Relaxed structures from a DFT study of interstitial S inside the layer in free-standing monolayer WS2 (2H) under 4% biaxial tension

They can include metastable forms and reference structures, such as a clean host or a free molecule. Learned potentials proposed many of the starting structures, and made any amorphous part.

A slab (S73W36, charge +2), relaxed in r2SCAN+rVV10:
109
Lattice="19.7807 0 0 -9.8903 17.1306 0 0 0 19" pbc="T T F"
S -1.647 4.932 7.906
S -8.09 16.092 7.907
S 4.797 16.092 7.907
S 3.352 1.904 7.98
S 6.613 1.907 7.977
S 9.873 1.906 7.977
S 13.135 1.904 7.98
S 0.126 1.974 7.964
S 16.36 1.974 7.964
S 1.677 4.804 7.98
S 4.963 4.768 7.981
S 8.243 4.764 7.978
S 11.523 4.768 7.981
S 14.809 4.804 7.979
S 3.31 7.627 7.977
S 6.6 7.61 7.978
S 9.886 7.61 7.978
S 13.176 7.627 7.976
S -3.309 7.663 7.977
S 0.015 7.663 7.977
S 8.243 10.449 7.981
S -4.939 10.471 7.976
S -1.647 10.482 7.975
S 1.645 10.471 7.976
S 4.94 10.45 7.976
S 11.546 10.45 7.976
S -6.556 13.287 7.977
S -3.283 13.317 7.975
S -0.011 13.317 7.976
S 3.262 13.287 7.977
S 6.568 13.277 7.979
S 9.918 13.277 7.979
S 8.245 16.036 7.964
S -4.894 16.165 7.977
S -1.647 16.173 7.976
S 1.6 16.166 7.978
W 6.618 0.002 9.504
W 9.868 0.002 9.505
S 18.135 0.952 9.493
W 1.741 2.907 9.5
W 4.979 2.86 9.504
W 8.243 2.862 9.505
W 11.507 2.86 9.504
W 14.745 2.908 9.5
W -1.647 3.189 9.497
W 3.319 5.735 9.504
W 6.603 5.715 9.505
W 9.883 5.715 9.505
W 13.168 5.736 9.504
W -3.296 5.773 9.501
W 0.002 5.773 9.501
W -4.958 8.584 9.504
W -1.647 8.596 9.504
W 1.663 8.584 9.504
W 4.953 8.561 9.505
W 8.243 8.555 9.505
W 11.533 8.561 9.505
W -6.583 11.398 9.504
W -3.292 11.422 9.505
W -0.002 11.422 9.505
W 3.288 11.399 9.504
W 6.583 11.389 9.503
W 9.904 11.389 9.503
W -8.186 14.243 9.502
W 4.892 14.244 9.501
W 8.243 14.169 9.499
W -4.917 14.259 9.504
W -1.647 14.271 9.505
W 1.623 14.259 9.504
W -9.599 16.964 9.498
W 6.307 16.964 9.498
W -6.537 17.098 9.502
W 3.243 17.099 9.502
S 3.348 1.903 11.024
S 6.612 1.906 11.033
S 9.874 1.906 11.033
S 13.138 1.903 11.024
S 0.121 1.973 11.032
S 16.364 1.974 11.031
S 1.675 4.801 11.024
S 4.962 4.767 11.028
S 8.243 4.763 11.032
S 11.524 4.767 11.028
S 14.811 4.802 11.024
S 3.31 7.626 11.032
S 6.599 7.611 11.032
S 9.887 7.611 11.032
S 13.177 7.627 11.032
S -3.309 7.66 11.029
S 0.014 7.66 11.03
S -4.94 10.471 11.034
S -1.647 10.481 11.034
S 1.645 10.471 11.034
S 4.941 10.452 11.032
S 8.243 10.45 11.027
S 11.546 10.452 11.032
S -6.558 13.288 11.029
S -3.284 13.317 11.034
S -0.01 13.317 11.034
S 3.264 13.289 11.03
S 6.57 13.279 11.024
S 9.916 13.279 11.024
S 8.244 16.038 11.031
S -4.896 16.166 11.03
S -1.647 16.173 11.034
S 1.603 16.166 11.03
S -1.647 4.928 11.093
S -8.094 16.093 11.094
S 4.8 16.094 11.094

A slab (S73W36, charge +2), relaxed in r2SCAN+rVV10:
109
Lattice="19.7807 0 0 -9.8903 17.1306 0 0 0 19" pbc="T T F"
S -7.877 15.969 7.642
S -1.653 4.993 7.908
S 4.741 16.066 7.908
S 16.653 1.806 8.04
S 3.261 1.92 8.008
S 6.605 1.911 7.971
S 9.903 1.911 7.98
S 13.222 1.904 7.989
S -0.007 2.159 7.959
S 11.555 4.75 7.982
S 14.852 4.729 7.989
S 4.964 4.759 7.983
S 8.258 4.758 7.978
S 1.672 4.881 7.965
S 3.315 7.642 7.973
S 6.61 7.605 7.973
S 9.899 7.601 7.978
S 13.187 7.6 7.981
S -3.314 7.665 7.976
S 0.012 7.699 7.971
S 4.93 10.439 7.973
S -4.935 10.458 7.976
S -1.649 10.485 7.971
S 1.636 10.476 7.969
S 8.252 10.453 7.983
S 11.538 10.455 7.973
S 6.5 13.242 7.966
S -6.526 13.261 7.983
S -3.262 13.304 7.962
S -0.014 13.316 7.971
S 3.229 13.271 7.971
S 9.859 13.347 8.009
S 8.018 16.058 7.96
S -4.857 16.152 7.982
S -1.634 16.176 7.974
S 1.595 16.169 7.975
W 6.639 0.013 9.5
W 9.878 0.004 9.503
W 18.553 0.709 9.502
W 4.954 2.847 9.5
W 11.559 2.85 9.505
W 14.893 2.822 9.506
W 8.251 2.857 9.502
W 1.675 3.032 9.501
W -1.596 3.253 9.504
W 6.612 5.712 9.501
W 9.905 5.702 9.504
W 13.202 5.696 9.506
W -3.306 5.778 9.505
W 0.006 5.829 9.503
W 3.324 5.756 9.501
W 8.25 8.549 9.502
W -1.652 8.608 9.504
W 1.662 8.603 9.503
W 4.96 8.557 9.502
W 11.542 8.557 9.503
W 14.826 8.575 9.505
W -3.287 11.421 9.503
W -0.007 11.425 9.503
W 3.271 11.39 9.503
W 6.568 11.375 9.502
W 9.902 11.417 9.501
W 13.199 11.375 9.501
W -4.877 14.236 9.499
W 4.846 14.212 9.503
W 8.102 14.164 9.501
W -8.118 14.281 9.499
W -1.644 14.267 9.502
W 1.61 14.258 9.504
S -8.902 16.56 9.497
W 6.275 16.887 9.504
W -6.536 17.021 9.499
W 3.233 17.105 9.505
S 16.654 1.805 10.969
S 3.261 1.919 10.991
S 6.604 1.911 11.029
S 9.9 1.91 11.027
S 13.221 1.904 11.022
S -0.006 2.158 11.044
S 14.852 4.729 11.022
S 4.964 4.757 11.019
S 8.256 4.758 11.027
S 11.553 4.75 11.028
S 1.673 4.88 11.038
S 3.316 7.641 11.031
S 6.61 7.604 11.03
S 9.898 7.602 11.027
S 13.186 7.601 11.028
S -3.314 7.666 11.034
S 0.013 7.699 11.037
S 4.931 10.438 11.032
S -4.936 10.46 11.03
S -1.649 10.486 11.036
S 1.637 10.476 11.038
S 8.253 10.453 11.02
S 11.538 10.457 11.031
S 6.501 13.242 11.039
S -6.526 13.263 11.016
S -3.264 13.305 11.04
S -0.015 13.317 11.036
S 3.23 13.27 11.036
S 9.86 13.348 10.991
S 8.019 16.057 11.044
S -4.858 16.152 11.016
S -1.636 16.176 11.029
S 1.594 16.168 11.033
S -1.651 4.992 11.101
S 4.742 16.065 11.1
S -7.869 15.964 11.358

A slab (S73W36), relaxed in r2SCAN+rVV10:
109
Lattice="19.7807 0 0 -9.8903 17.1306 0 0 0 19" pbc="T T F"
S 6.606 1.888 7.843
S 9.88 1.888 7.843
S 4.949 4.76 7.843
S 8.243 4.756 7.821
S 11.538 4.76 7.844
S 3.29 7.631 7.843
S 6.593 7.615 7.821
S 9.894 7.615 7.822
S 13.196 7.631 7.844
S 4.927 10.467 7.844
S 8.243 10.466 7.845
S 11.559 10.466 7.844
S 3.321 1.88 7.916
S 13.165 1.88 7.918
S 1.641 4.79 7.916
S 14.845 4.79 7.918
S -3.29 7.619 7.899
S -0.005 7.619 7.898
S -4.933 10.475 7.86
S -1.648 10.471 7.869
S 1.638 10.476 7.859
S -6.585 13.326 7.9
S -3.294 13.322 7.869
S -0.001 13.322 7.869
S 3.291 13.326 7.899
S 6.564 13.315 7.918
S 9.923 13.315 7.918
S -4.943 16.17 7.899
S -1.647 16.165 7.86
S 1.648 16.171 7.899
S -1.648 4.779 7.975
S -8.224 16.168 7.975
S 4.929 16.168 7.976
S 0.022 1.915 8.193
S 16.463 1.915 8.194
S 8.243 16.154 8.195
W 6.604 5.716 9.346
W 9.882 5.716 9.347
W 8.243 8.554 9.347
W 4.997 2.858 9.381
W 8.243 2.857 9.357
W 11.489 2.858 9.382
W 3.326 5.752 9.381
W 13.16 5.753 9.382
W -4.952 8.586 9.39
W -1.647 8.595 9.412
W 1.657 8.586 9.388
W 4.948 8.564 9.357
W 11.538 8.564 9.358
W -6.578 11.403 9.39
W -3.29 11.423 9.391
W -0.005 11.423 9.391
W 3.284 11.403 9.389
W 6.572 11.375 9.382
W 9.914 11.375 9.383
W -4.919 14.26 9.412
W -1.647 14.269 9.391
W 1.624 14.261 9.412
W -3.274 17.127 9.388
W -0.021 17.127 9.389
W 1.801 2.943 9.481
W 14.685 2.943 9.483
W -3.293 5.766 9.473
W -0.002 5.767 9.472
W 8.243 14.1 9.484
W -8.191 14.249 9.474
W 4.896 14.249 9.474
W -6.545 17.099 9.473
W 3.25 17.1 9.473
W -1.647 3.116 9.714
W -9.663 17 9.714
W 6.368 17 9.715
S 18.133 0.952 10.52
S 6.633 1.911 10.9
S 9.852 1.911 10.9
S 4.985 4.781 10.887
S 8.243 4.768 10.871
S 11.5 4.781 10.888
S 3.323 7.643 10.9
S 6.603 7.608 10.871
S 9.882 7.608 10.872
S 13.163 7.643 10.901
S -3.316 7.689 10.947
S 0.022 7.689 10.946
S 4.933 10.431 10.901
S 8.243 10.423 10.888
S 11.553 10.431 10.902
S -4.938 10.472 10.916
S -1.647 10.49 10.925
S 1.643 10.472 10.915
S -6.537 13.268 10.947
S -3.277 13.313 10.925
S -0.018 13.313 10.925
S 3.242 13.267 10.947
S -4.868 16.159 10.946
S -1.647 16.172 10.915
S 1.573 16.158 10.946
S 3.437 1.923 10.96
S 13.049 1.923 10.962
S 1.736 4.869 10.96
S 14.75 4.869 10.962
S 6.542 13.193 10.962
S 9.944 13.193 10.963
S -1.647 4.995 11.126
S -8.035 16.06 11.127
S 4.741 16.06 11.127
S 0.398 2.134 11.177
S 16.088 2.133 11.178
S 8.243 15.72 11.179

A slab (S73W36), relaxed in r2SCAN+rVV10:
109
Lattice="19.7807 0 0 -9.8903 17.1306 0 0 0 19" pbc="T T F"
S -7.608 15.813 7.62
S -0.071 2.169 7.925
S -1.685 4.923 7.935
S 4.783 16.127 7.935
S 7.976 16.106 7.925
S 3.231 1.853 8.022
S 6.597 1.896 7.972
S 9.883 1.907 7.975
S 13.163 1.914 7.977
S 16.469 1.911 8.017
S 4.945 4.728 7.983
S 1.65 4.839 7.973
S 8.238 4.758 7.976
S 11.526 4.765 7.976
S 14.814 4.772 7.977
S -3.3 7.648 7.967
S 3.316 7.619 7.972
S 6.605 7.606 7.974
S 9.888 7.617 7.976
S 13.179 7.617 7.975
S 0.015 7.659 7.966
S -4.894 10.429 7.969
S 4.949 10.448 7.972
S -1.61 10.456 7.966
S 1.665 10.458 7.967
S 8.267 10.483 7.983
S 11.545 10.469 7.972
S -6.439 13.198 7.986
S -3.194 13.264 7.954
S 0.029 13.295 7.966
S 3.264 13.286 7.965
S 6.523 13.28 7.973
S 9.9 13.405 8.022
S -4.76 16.107 7.986
S -1.589 16.153 7.969
S 1.616 16.162 7.967
W 18.947 0.48 9.499
W 4.934 2.813 9.498
W 8.236 2.853 9.498
W 11.522 2.861 9.498
W 14.81 2.869 9.498
W 1.612 2.974 9.498
W -1.67 3.114 9.497
W 3.31 5.726 9.498
W 6.593 5.704 9.498
W 9.883 5.714 9.498
W 13.172 5.72 9.498
W -3.324 5.774 9.498
W -0.017 5.791 9.498
W -4.936 8.559 9.498
W -1.635 8.581 9.498
W 1.667 8.576 9.498
W 4.96 8.556 9.498
W 8.247 8.568 9.498
W 11.536 8.57 9.498
W -6.535 11.334 9.499
W -3.239 11.389 9.498
W 0.028 11.403 9.498
W 3.296 11.398 9.498
W 6.585 11.399 9.498
W 9.92 11.45 9.498
W -4.789 14.185 9.499
W -1.593 14.24 9.498
W 4.866 14.249 9.498
W 8.119 14.247 9.498
W -8.007 14.254 9.5
W 1.641 14.254 9.498
S -8.852 16.53 9.498
W -6.458 16.938 9.5
W 6.358 17.019 9.498
W -3.193 17.122 9.498
W 0.009 17.125 9.498
W 3.227 17.121 9.498
S 3.231 1.854 10.976
S 6.597 1.897 11.025
S 9.883 1.907 11.021
S 13.164 1.914 11.019
S 16.47 1.911 10.978
S 4.944 4.729 11.013
S 1.65 4.84 11.022
S 8.237 4.758 11.02
S 11.526 4.765 11.02
S 14.814 4.772 11.019
S -3.299 7.648 11.029
S 3.316 7.619 11.023
S 6.604 7.606 11.022
S 9.888 7.617 11.02
S 13.18 7.617 11.021
S 0.015 7.659 11.03
S -4.894 10.429 11.028
S 4.949 10.448 11.023
S -1.61 10.456 11.03
S 1.666 10.458 11.029
S 8.267 10.483 11.013
S 11.545 10.468 11.025
S -6.438 13.198 11.012
S -3.194 13.263 11.043
S 0.03 13.295 11.03
S 3.264 13.286 11.03
S 6.523 13.28 11.022
S 9.9 13.405 10.975
S -4.759 16.107 11.012
S -1.588 16.153 11.028
S 1.617 16.162 11.029
S -0.07 2.17 11.072
S -1.685 4.923 11.06
S 4.784 16.126 11.06
S 7.975 16.104 11.071
S -7.605 15.811 11.38

A slab (S73W36, charge +1, net moment 1 μB), relaxed in r2SCAN+rVV10:
109
Lattice="19.7807 0 0 -9.8903 17.1306 0 0 0 19" pbc="T T F"
S 3.332 1.895 7.93
S 6.608 1.9 7.884
S 9.877 1.9 7.884
S 13.153 1.895 7.93
S 1.659 4.792 7.93
S 4.954 4.763 7.89
S 8.242 4.761 7.876
S 11.531 4.763 7.89
S 14.826 4.792 7.93
S -1.648 4.855 7.91
S -3.301 7.641 7.906
S 0.005 7.641 7.906
S 3.302 7.626 7.883
S 6.596 7.612 7.876
S 9.888 7.612 7.876
S 13.183 7.626 7.883
S -4.938 10.472 7.884
S -1.648 10.476 7.886
S 1.642 10.472 7.884
S 4.936 10.458 7.884
S 8.242 10.458 7.89
S 11.549 10.458 7.883
S -6.572 13.305 7.906
S -3.289 13.319 7.886
S -0.006 13.319 7.886
S 3.276 13.306 7.906
S 6.57 13.297 7.93
S 9.915 13.297 7.93
S -8.158 16.13 7.91
S 4.863 16.13 7.911
S -4.919 16.169 7.906
S -1.648 16.171 7.884
S 1.623 16.169 7.906
S 0.07 1.943 8.066
S 16.415 1.943 8.066
S 8.243 16.099 8.066
W 6.618 -0.002 9.415
W 9.867 -0.002 9.416
W 4.987 2.859 9.42
W 8.242 2.86 9.405
W 11.497 2.858 9.42
W 3.322 5.744 9.42
W 6.603 5.715 9.403
W 9.882 5.715 9.403
W 13.163 5.744 9.42
W -4.956 8.586 9.415
W -1.648 8.597 9.424
W 1.66 8.586 9.415
W 4.95 8.562 9.405
W 8.242 8.554 9.403
W 11.535 8.562 9.405
W -6.58 11.4 9.415
W -3.291 11.423 9.412
W -0.004 11.423 9.412
W 3.285 11.4 9.415
W 6.577 11.382 9.421
W 9.908 11.382 9.42
W -4.917 14.259 9.424
W -1.648 14.269 9.412
W 1.621 14.259 9.424
W 1.765 2.922 9.479
W 14.72 2.922 9.479
W -3.295 5.774 9.46
W -0.001 5.774 9.46
W 8.242 14.14 9.479
W -8.185 14.244 9.461
W 4.889 14.244 9.461
W -6.538 17.097 9.461
W 3.242 17.097 9.461
W -1.648 3.162 9.579
W -9.623 16.976 9.58
W 6.329 16.977 9.58
S 18.134 0.951 10.018
S 6.624 1.905 10.94
S 9.861 1.905 10.94
S 4.973 4.774 10.936
S 8.243 4.765 10.928
S 11.512 4.774 10.935
S 3.314 7.637 10.94
S 6.6 7.61 10.928
S 9.885 7.609 10.928
S 13.171 7.637 10.94
S 4.933 10.441 10.94
S 8.242 10.436 10.936
S 11.552 10.441 10.94
S -4.937 10.472 10.941
S -1.648 10.487 10.944
S 1.641 10.472 10.941
S -3.279 13.313 10.944
S -0.016 13.313 10.944
S -1.648 16.17 10.942
S 3.397 1.907 10.972
S 13.088 1.907 10.972
S 1.702 4.842 10.972
S 14.783 4.843 10.972
S -3.313 7.681 10.957
S 0.017 7.681 10.957
S 6.547 13.235 10.972
S 9.937 13.235 10.972
S -6.542 13.275 10.957
S 3.247 13.275 10.957
S -4.878 16.158 10.957
S 1.582 16.158 10.957
S 0.281 2.066 11.124
S 16.203 2.065 11.124
S -1.648 4.977 11.084
S 8.242 15.853 11.124
S -8.052 16.069 11.084
S 4.756 16.069 11.084

A slab (S73W36, charge +1, net moment 1 μB), relaxed in HSE06:
109
Lattice="19.7116 0 0 -9.8558 17.0708 0 0 0 19" pbc="T T F"
S 3.321 1.888 7.942
S 6.585 1.893 7.898
S 9.842 1.893 7.898
S 13.106 1.888 7.942
S 4.937 4.747 7.905
S 8.213 4.745 7.891
S 11.49 4.747 7.905
S -1.642 4.846 7.922
S 1.653 4.777 7.942
S 14.774 4.777 7.942
S -3.29 7.617 7.919
S 0.005 7.617 7.919
S 3.29 7.601 7.898
S 6.573 7.586 7.891
S 9.854 7.586 7.891
S 13.137 7.601 7.898
S -4.921 10.436 7.899
S -1.642 10.441 7.9
S 1.636 10.436 7.899
S 4.918 10.421 7.898
S 8.213 10.422 7.905
S 11.509 10.422 7.898
S -6.546 13.258 7.919
S -3.277 13.273 7.9
S -0.008 13.273 7.9
S 3.262 13.258 7.919
S 6.545 13.251 7.941
S 9.881 13.251 7.942
S -8.122 16.07 7.922
S -4.899 16.111 7.919
S -1.642 16.114 7.899
S 1.614 16.111 7.919
S 4.838 16.07 7.922
S 0.067 1.935 8.079
S 16.36 1.935 8.079
S 8.214 16.045 8.079
W 4.969 2.847 9.429
W 8.213 2.85 9.415
W 11.458 2.847 9.429
W 3.308 5.724 9.429
W 6.58 5.695 9.413
W 9.847 5.695 9.413
W 13.119 5.724 9.429
W 4.932 8.533 9.415
W 8.213 8.525 9.413
W 11.495 8.533 9.415
W -4.938 8.557 9.425
W -1.642 8.569 9.434
W 1.653 8.557 9.425
W 6.552 11.344 9.429
W 9.874 11.344 9.429
W -6.557 11.361 9.425
W -3.28 11.384 9.422
W -0.005 11.384 9.422
W 3.272 11.361 9.425
W -4.898 14.209 9.434
W -1.642 14.219 9.422
W 1.613 14.209 9.434
W -3.261 17.069 9.425
W -0.024 17.069 9.425
W 1.758 2.911 9.484
W 14.669 2.911 9.483
W -3.284 5.758 9.468
W -0.001 5.758 9.468
W 8.213 14.093 9.483
W -8.154 14.193 9.468
W 4.869 14.193 9.468
W -6.513 17.036 9.468
W 3.228 17.036 9.468
W -1.643 3.154 9.582
W -9.588 16.916 9.582
W 6.304 16.917 9.582
S 18.07 0.948 9.991
S 6.6 1.898 10.945
S 9.827 1.898 10.945
S 8.213 4.748 10.933
S 4.954 4.757 10.939
S 11.473 4.757 10.939
S 3.301 7.611 10.945
S 6.576 7.584 10.933
S 9.85 7.584 10.933
S 13.125 7.611 10.945
S -4.92 10.436 10.947
S 1.635 10.437 10.947
S 4.915 10.406 10.945
S 8.213 10.402 10.939
S 11.512 10.406 10.945
S -1.642 10.452 10.95
S -0.017 13.267 10.95
S -1.642 16.113 10.947
S 3.382 1.9 10.974
S 13.045 1.901 10.974
S 1.694 4.823 10.974
S 14.733 4.823 10.974
S -3.301 7.656 10.962
S 0.016 7.656 10.962
S -6.518 13.229 10.962
S 3.234 13.229 10.961
S 6.526 13.192 10.974
S 9.901 13.192 10.974
S -3.268 13.267 10.95
S -4.86 16.101 10.962
S 1.575 16.101 10.962
S 0.267 2.051 11.109
S 16.16 2.051 11.109
S -1.643 4.966 11.085
S 8.213 15.814 11.109
S -8.019 16.01 11.086
S 4.735 16.011 11.085

A slab (S73W36), relaxed in HSE06:
109
Lattice="19.7116 0 0 -9.8558 17.0708 0 0 0 19" pbc="T T F"
S 8.213 4.739 7.834
S 6.569 7.588 7.834
S 9.858 7.588 7.834
S 3.31 1.873 7.928
S 6.583 1.881 7.855
S 9.844 1.881 7.855
S 13.117 1.873 7.928
S 4.93 4.743 7.856
S 11.496 4.743 7.856
S 1.635 4.775 7.927
S 14.792 4.775 7.928
S -3.279 7.593 7.91
S -0.006 7.593 7.91
S 3.278 7.605 7.855
S 13.149 7.605 7.855
S -4.916 10.439 7.872
S -1.642 10.435 7.88
S 1.631 10.439 7.871
S 4.908 10.43 7.855
S 8.213 10.43 7.857
S 11.518 10.43 7.855
S -6.562 13.279 7.911
S -3.282 13.275 7.88
S -0.002 13.276 7.88
S 3.277 13.28 7.911
S 6.538 13.268 7.928
S 9.889 13.268 7.928
S -4.925 16.113 7.91
S -1.642 16.109 7.872
S 1.641 16.114 7.911
S -1.642 4.764 7.986
S -8.193 16.111 7.987
S 4.909 16.111 7.987
S 0.017 1.907 8.208
S 16.409 1.906 8.207
S 8.214 16.102 8.208
W 4.979 2.847 9.388
W 8.213 2.847 9.365
W 11.448 2.847 9.389
W 3.312 5.733 9.388
W 6.581 5.696 9.354
W 9.846 5.696 9.354
W 13.114 5.733 9.389
W 4.93 8.534 9.364
W 8.213 8.524 9.354
W 11.497 8.534 9.365
W -4.936 8.556 9.396
W -1.642 8.566 9.419
W 1.651 8.556 9.396
W 6.547 11.336 9.389
W 9.879 11.336 9.389
W -6.556 11.363 9.396
W -3.279 11.384 9.398
W -0.006 11.384 9.398
W 3.271 11.363 9.396
W -4.901 14.21 9.419
W -1.642 14.219 9.398
W 1.617 14.21 9.419
W -3.263 17.067 9.396
W -0.022 17.067 9.396
W 1.793 2.932 9.486
W 14.634 2.932 9.486
W -3.282 5.749 9.479
W -0.002 5.749 9.479
W 8.213 14.052 9.486
W -8.161 14.199 9.48
W 4.876 14.199 9.48
W -6.521 17.039 9.48
W 3.236 17.039 9.48
W -1.643 3.109 9.72
W -9.627 16.939 9.72
W 6.343 16.939 9.72
S 18.07 0.948 10.512
S 6.609 1.903 10.903
S 9.818 1.903 10.903
S 4.966 4.764 10.889
S 8.213 4.752 10.874
S 11.46 4.764 10.889
S 3.311 7.617 10.903
S 6.579 7.582 10.874
S 9.847 7.582 10.874
S 13.116 7.617 10.903
S -3.306 7.664 10.949
S 0.021 7.664 10.949
S -4.922 10.435 10.917
S 1.637 10.435 10.917
S 4.915 10.395 10.903
S 8.213 10.388 10.89
S 11.512 10.395 10.903
S -1.642 10.454 10.928
S -6.514 13.221 10.949
S 3.229 13.221 10.949
S -3.266 13.266 10.928
S -0.019 13.266 10.928
S -4.85 16.101 10.949
S -1.642 16.115 10.917
S 1.566 16.101 10.949
S 3.421 1.917 10.962
S 13.005 1.917 10.962
S 1.729 4.85 10.962
S 14.698 4.849 10.962
S 6.521 13.149 10.963
S 9.906 13.149 10.963
S -1.643 4.987 11.129
S -8.001 16 11.13
S 4.716 16 11.13
S 0.385 2.121 11.165
S 16.04 2.12 11.166
S 8.213 15.676 11.166

A slab (S73W36, charge -1, net moment 1 μB), relaxed in r2SCAN+rVV10:
109
Lattice="19.7807 0 0 -9.8903 17.1306 0 0 0 19" pbc="T T F"
S -7.541 15.773 7.593
S -0.118 2.149 7.927
S -1.704 4.91 7.947
S 4.786 16.15 7.947
S 7.969 16.156 7.927
S 3.212 1.808 8.034
S 6.583 1.894 7.976
S 9.868 1.91 7.976
S 13.136 1.923 7.977
S 16.412 1.944 8.008
S 4.925 4.718 7.985
S 1.631 4.815 7.978
S 8.22 4.762 7.978
S 11.506 4.777 7.977
S 14.792 4.792 7.977
S -3.299 7.646 7.966
S 0.014 7.647 7.966
S 3.31 7.61 7.975
S 6.596 7.612 7.977
S 9.876 7.629 7.978
S 13.17 7.628 7.976
S -4.878 10.418 7.966
S -1.596 10.445 7.965
S 1.674 10.453 7.968
S 4.954 10.457 7.975
S 8.266 10.505 7.985
S 11.541 10.482 7.976
S -6.397 13.173 7.983
S -3.165 13.247 7.95
S 0.046 13.288 7.965
S 3.274 13.293 7.966
S 6.534 13.31 7.978
S 9.93 13.444 8.034
S -4.717 16.084 7.983
S -1.572 16.145 7.966
S 1.618 16.163 7.966
W 13.105 -0.001 9.498
W 19.027 0.434 9.504
W 4.914 2.804 9.499
W 1.551 2.943 9.499
W 8.222 2.855 9.498
W 11.5 2.871 9.498
W 14.773 2.891 9.498
W -1.718 3.083 9.499
W 3.294 5.713 9.498
W 6.576 5.703 9.499
W 9.865 5.724 9.498
W 13.153 5.734 9.498
W -3.337 5.78 9.498
W -0.03 5.781 9.498
W -4.933 8.557 9.498
W -1.63 8.573 9.498
W 1.665 8.569 9.498
W 4.953 8.56 9.498
W 8.239 8.583 9.499
W 11.528 8.582 9.498
W -6.514 11.321 9.498
W -3.221 11.376 9.498
W 0.04 11.396 9.498
W 3.301 11.403 9.498
W 6.589 11.42 9.498
W 9.918 11.472 9.499
W -7.949 14.243 9.499
W -4.751 14.163 9.498
W -1.573 14.231 9.498
W 1.65 14.255 9.498
W 4.868 14.264 9.498
W 8.117 14.315 9.499
S -8.785 16.491 9.507
W -6.419 16.892 9.499
W -3.172 17.11 9.498
W 0.013 17.123 9.498
W 6.361 17.076 9.499
S 3.212 1.808 10.964
S 6.583 1.893 11.021
S 9.868 1.91 11.02
S 13.135 1.923 11.019
S 16.411 1.945 10.99
S 4.926 4.719 11.012
S 1.631 4.816 11.019
S 8.221 4.762 11.019
S 11.506 4.777 11.019
S 14.792 4.792 11.019
S -1.704 4.911 11.05
S -3.299 7.647 11.03
S 0.014 7.648 11.03
S 3.31 7.611 11.021
S 6.595 7.612 11.02
S 9.876 7.629 11.019
S 13.17 7.628 11.02
S -4.878 10.418 11.03
S -1.596 10.446 11.03
S 1.674 10.453 11.028
S 4.954 10.457 11.021
S 8.266 10.504 11.012
S 11.542 10.482 11.021
S -6.396 13.172 11.013
S -3.164 13.247 11.045
S 0.045 13.288 11.03
S 3.273 13.293 11.03
S 6.533 13.309 11.019
S 9.93 13.444 10.964
S -4.715 16.083 11.013
S -1.572 16.144 11.03
S 4.784 16.149 11.05
S 1.618 16.163 11.03
S -0.118 2.153 11.074
S 7.965 16.155 11.074
S -7.536 15.771 11.407

A slab (S73W36, charge -1, net moment 1 μB), relaxed in r2SCAN+rVV10:
109
Lattice="19.7807 0 0 -9.8903 17.1306 0 0 0 19" pbc="T T F"
S -7.548 15.777 7.591
S -0.128 2.157 7.925
S -1.714 4.917 7.947
S 4.774 16.154 7.947
S 7.956 16.161 7.925
S 3.201 1.814 8.034
S 6.572 1.899 7.976
S 9.857 1.916 7.976
S 13.125 1.929 7.977
S 16.402 1.95 8.008
S 4.914 4.725 7.986
S 1.619 4.823 7.978
S 8.209 4.768 7.978
S 11.495 4.783 7.977
S 14.781 4.798 7.977
S 3.299 7.617 7.976
S 6.584 7.618 7.978
S 9.865 7.635 7.978
S 13.159 7.634 7.976
S -3.31 7.653 7.967
S 0.003 7.654 7.967
S -4.89 10.425 7.967
S -1.607 10.452 7.967
S 1.663 10.459 7.969
S 4.942 10.463 7.976
S 8.255 10.51 7.985
S 11.53 10.488 7.976
S -6.408 13.178 7.985
S -3.176 13.252 7.952
S 0.034 13.294 7.966
S 3.262 13.299 7.967
S 6.522 13.315 7.978
S 9.919 13.449 8.034
S -4.727 16.089 7.985
S -1.584 16.151 7.967
S 1.606 16.168 7.967
W 9.892 -0.002 9.499
W 13.095 0.005 9.498
W 19.014 0.44 9.499
W 4.904 2.81 9.499
W 1.541 2.95 9.499
W 8.211 2.861 9.499
W 11.489 2.877 9.498
W 14.762 2.896 9.498
W -1.728 3.089 9.498
W 3.283 5.72 9.499
W 6.565 5.709 9.499
W 9.854 5.73 9.498
W 13.142 5.74 9.498
W -0.041 5.788 9.499
W 16.433 5.786 9.499
W -4.944 8.562 9.499
W -1.642 8.579 9.499
W 1.654 8.575 9.499
W 4.942 8.566 9.499
W 8.228 8.589 9.499
W 11.517 8.587 9.499
W -6.526 11.327 9.5
W -3.233 11.382 9.499
W 0.028 11.403 9.499
W 3.29 11.408 9.499
W 6.577 11.426 9.499
W 9.907 11.477 9.499
W -7.961 14.25 9.5
W -4.762 14.168 9.499
W -1.584 14.237 9.499
W 1.638 14.26 9.499
W 4.856 14.27 9.499
W 8.105 14.32 9.499
S -8.796 16.499 9.499
W -6.431 16.897 9.5
W -3.183 17.116 9.5
W 6.349 17.08 9.498
S 3.202 1.814 10.964
S 6.573 1.9 11.022
S 9.858 1.916 11.02
S 13.125 1.929 11.019
S 16.402 1.949 10.988
S 4.914 4.725 11.013
S 1.619 4.823 11.02
S 8.21 4.768 11.019
S 11.495 4.782 11.019
S 14.781 4.797 11.019
S 3.299 7.617 11.022
S 6.584 7.618 11.02
S 9.865 7.635 11.019
S 13.159 7.633 11.021
S -3.31 7.652 11.031
S 0.003 7.654 11.031
S -4.89 10.424 11.031
S -1.607 10.451 11.032
S 1.663 10.459 11.029
S 4.943 10.463 11.022
S 8.255 10.51 11.013
S 11.53 10.487 11.022
S -6.408 13.178 11.015
S -3.176 13.252 11.047
S 0.034 13.294 11.032
S 3.262 13.299 11.031
S 6.522 13.315 11.02
S 9.919 13.449 10.964
S -4.727 16.089 11.015
S -1.583 16.151 11.031
S 1.607 16.169 11.03
S -0.128 2.157 11.072
S -1.715 4.916 11.051
S 4.773 16.155 11.05
S 7.956 16.161 11.072
S -7.55 15.778 11.409
